Sc6C (P-31m)

This crystal was modelled from Hf6C (P-31m; itself a constructed crystal) by replacing Hf by Sc.

How was it computed?
Structure relaxed by r2SCAN in our DFT code. Relaxed separately: the hybrid HSE06 (our DFT code), PBEsol (our DFT code) and the machine-learned potential PET-OMAD-S.

Computing times, on virtual CPUs of a shared AMD EPYC server
Method | k-points | One run
r2SCAN (our DFT code) | 8×8×7 | 40 s on 1 CPU
r2SCAN (VASP) | 8×8×7 | not given
PBEsol (our DFT code) | 8×8×7 | 22 s on 1 CPU
r2SCAN+SOC (our DFT code) | 8×8×7 | 81 s on 1 CPU
HSE12s (our DFT code) | 7×7×6 | 40 s on 6 CPUs
HSE06 (our DFT code) | 7×7×6 | 42 s on 6 CPUs
PET-OMAD-S | n/a | under 1 s on 1 CPU
One run is the wall time to compute the 7-atom cell from scratch, at fixed geometry with those k-points, plus any analysis of its bands, orbitals and charges, which differs between methods.

The formation energy's elemental references include diamond-cubic C. HSE06 tends to make a metal's bands too wide and its moments too large, so a GGA is often nearer to measurement. The density of states is a broadened average over interpolated bands, and can be 20% or more from the value at the Fermi level itself.

What does the calculation predict?
Property | Method and value
Formation energy (eV/atom) | r2SCAN gives −0.202, HSE06 gives −0.200, PBEsol gives −0.144, PET-OMAD-S gives −0.172
Volume per atom (Å³) | r2SCAN gives 22.36, HSE06 gives 22.37, PBEsol gives 21.34, PET-OMAD-S gives 21.47
Bulk modulus (GPa) | PBEsol gives 60, PET-OMAD-S gives 51
Density of states at E_F (states/eV per atom) | r2SCAN gives 1.58, HSE06 gives 0.96, PBEsol gives 1.71
Shear modulus (GPa) | PBEsol gives 27, PET-OMAD-S gives 27
Debye temperature from elasticity (K) | PBEsol gives 354, PET-OMAD-S gives 349
Highest phonon at Γ (cm⁻¹) | HSE06 gives 437, PBEsol gives 443, PET-OMAD-S gives 489

It has no band gap in r2SCAN, and the states at the Fermi level are mainly Sc d. It has none in HSE12s or HSE06 either. LDA in the program GPAW has no result, as it didn't converge within the allowed steps.

What is known of its stability?
At 0 K, PBEsol finds no imaginary vibration at the zone centre.

Where are the atoms?
Trigonal, P-31m (No. 162), with a = 5.758 Å, c = 5.449 Å
C 1a (0, 0, 0)
Sc 6k (0, 0.3203, 0.240)